Relaxed surfaces of Nb3C2Sn2 (R-3m)

Miller indices refer to the conventional cell with roughly a = 3.2 Å, c = 37.4 Å. A slab's termination, or an adsorbate's site, needn't be the most stable one. Unless it was free, the lattice is the bulk crystal's, which may come from another functional.

A (0001) slab (2 C, 3 Nb and 2 Sn atoms), relaxed in PBEsol:
7
Lattice="3.2111 0 0 -1.6056 2.7809 0 0 0 24.2403" pbc="T T F"
Sn 0 0 7.196
Nb 0 1.854 9.691
C 1.606 0.927 10.81
Nb 0 0 12.12
C 0 1.854 13.431
Nb 1.606 0.927 14.55
Sn 0 0 17.045

A (10-17) slab (10 C, 15 Nb and 10 Sn atoms), relaxed in PBEsol with the first 9 atoms held:
35
Lattice="3.2111 0 0 -1.6056 13.6268 0 0 0 25.4965" pbc="T T F"
Nb 0 12.684 10.77
Nb 1.606 7.948 12.281
C 0 9.399 12.549
Sn 0 5.495 12.555
Nb 1.606 10.978 12.748
Sn 1.606 2.835 12.941
C 0 12.558 12.947
Nb 0 0.382 13.216
Nb 0 9.272 14.726
Sn 0 2.99 7.291
Nb 1.606 5.494 7.593
C 0 6.868 7.621
Sn 1.606 0.093 7.73
Nb 1.606 8.385 8.069
C 0 9.967 8.069
Nb 1.606 11.331 8.404
Nb 0 6.645 9.893
Sn 1.606 4.096 10.024
C 1.606 8.108 10.148
Sn 0 1.448 10.286
Nb 0 9.671 10.382
C 1.606 11.227 10.509
C 1.606 10.73 14.988
Nb 0 12.285 15.115
Sn 1.606 6.882 15.211
C 0 0.222 15.348
Sn 0 4.234 15.473
Nb 1.606 1.685 15.604
Nb 1.606 10.625 17.092
C 0 11.99 17.427
Nb 1.606 13.572 17.427
Sn 0 8.237 17.766
C 1.606 1.462 17.875
Nb 0 2.836 17.904
Sn 1.606 5.34 18.206

A (1 0 -1 10) slab (10 C, 15 Nb and 10 Sn atoms), relaxed in PBEsol with the first 9 atoms held:
35
Lattice="3.2111 0 0 0 15.1497 0 0 0 24.9677" pbc="T T F"
Sn 1.606 9.707 10.979
Sn 0 7.145 11.789
C 0 3.292 12.425
C 0 0.111 12.543
Nb 1.606 1.702 12.484
Nb 1.606 4.767 12.456
Nb 1.606 13.785 12.512
Sn 0 11.408 13.179
Sn 1.606 8.846 13.989
Sn 0 3.756 7.183
C 0 0.012 8.037
C 0 12.026 8.099
Nb 1.606 1.416 8.167
Nb 1.606 10.667 8.318
Nb 1.606 13.594 8.287
Sn 0 8.183 8.416
Sn 1.606 5.485 9.303
C 1.606 1.638 10.247
Nb 0 3.129 10.276
Nb 0 0.075 10.368
Nb 0 12.176 10.372
C 1.606 13.655 10.383
Nb 0 3.328 14.6
C 1.606 4.898 14.585
Nb 0 6.377 14.596
Nb 0 0.274 14.692
C 1.606 1.765 14.721
Sn 1.606 13.067 15.665
Nb 1.606 7.886 16.65
Sn 0 10.37 16.552
Nb 1.606 4.959 16.681
Nb 1.606 1.987 16.801
C 0 3.391 16.931
C 0 6.526 16.869
Sn 0 14.797 17.785

A (01-18) slab (10 C, 15 Nb and 10 Sn atoms), relaxed in PBEsol:
35
Lattice="3.2111 0 0 0 14.0918 0 0 0 29.962" pbc="T T F"
Sn 0 1.514 7.583
Nb 0 4.324 7.884
C 1.606 4.957 9.044
Sn 1.606 13.97 9.796
Nb 1.606 2.861 9.901
Nb 0 5.304 10.593
C 0 3.333 11.305
C 1.606 6.043 11.95
Nb 0 1.348 12.102
Sn 0 12.457 12.206
Sn 0 9.396 12.447
Nb 1.606 3.874 12.791
Nb 0 6.441 13.282
C 1.606 1.794 13.504
C 0 4.505 14.223
Nb 1.606 13.908 14.334
Sn 1.606 10.928 14.701
Nb 0 2.384 14.981
Sn 1.606 7.932 15.261
Nb 1.606 4.951 15.628
C 0 0.263 15.739
C 1.606 2.974 16.457
Nb 0 12.419 16.68
Nb 1.606 0.894 17.171
Sn 0 9.464 17.515
Sn 0 6.403 17.756
Nb 0 3.42 17.86
C 1.606 12.816 18.012
C 0 1.435 18.657
Nb 0 13.556 19.369
Nb 1.606 1.907 20.06
Sn 1.606 4.89 20.166
C 1.606 13.903 20.918
Nb 0 0.444 22.078
Sn 0 3.254 22.379

A (01-18) slab (16 C, 24 Nb and 16 Sn atoms), relaxed in PBEsol:
56
Lattice="3.2111 0 0 0 14.0918 0 0 0 37.0561" pbc="T T F"
Sn 0 1.3 7.592
Nb 0 4.1 7.858
C 1.606 4.759 9.003
Sn 1.606 13.823 9.835
Nb 1.606 2.682 9.921
Nb 0 5.14 10.538
C 0 3.195 11.315
C 1.606 5.907 11.873
Nb 0 1.248 12.197
Sn 0 9.385 12.314
Sn 0 12.438 12.264
Nb 1.606 3.772 12.786
Nb 0 6.359 13.19
C 1.606 1.724 13.584
C 0 4.447 14.186
Nb 1.606 13.873 14.51
Sn 1.606 10.984 14.658
Sn 1.606 7.96 14.976
Nb 0 2.35 15.062
Nb 1.606 4.93 15.579
C 0 0.285 15.9
C 1.606 2.982 16.507
Nb 0 12.421 16.823
Sn 0 9.522 17.154
Nb 1.606 0.911 17.371
Sn 0 6.444 17.462
Nb 0 3.49 17.901
C 1.606 12.933 18.217
C 0 1.537 18.839
Nb 1.606 10.979 19.155
Sn 1.606 8.026 19.594
Nb 0 13.558 19.685
Sn 1.606 4.947 19.902
Nb 1.606 2.048 20.233
C 0 11.487 20.549
C 1.606 0.093 21.156
Nb 0 9.539 21.477
Nb 1.606 12.119 21.994
Sn 0 6.509 22.08
Sn 0 3.485 22.398
Nb 0 0.596 22.546
C 1.606 10.022 22.87
C 0 12.745 23.472
Nb 1.606 8.11 23.866
Nb 0 10.697 24.27
Sn 1.606 5.085 24.742
Sn 1.606 2.031 24.792
Nb 1.606 13.221 24.859
C 0 8.562 25.183
C 1.606 11.274 25.741
Nb 1.606 9.33 26.518
Nb 0 11.787 27.135
Sn 0 0.646 27.221
C 0 9.711 28.053
Nb 1.606 10.369 29.198
Sn 1.606 13.169 29.464
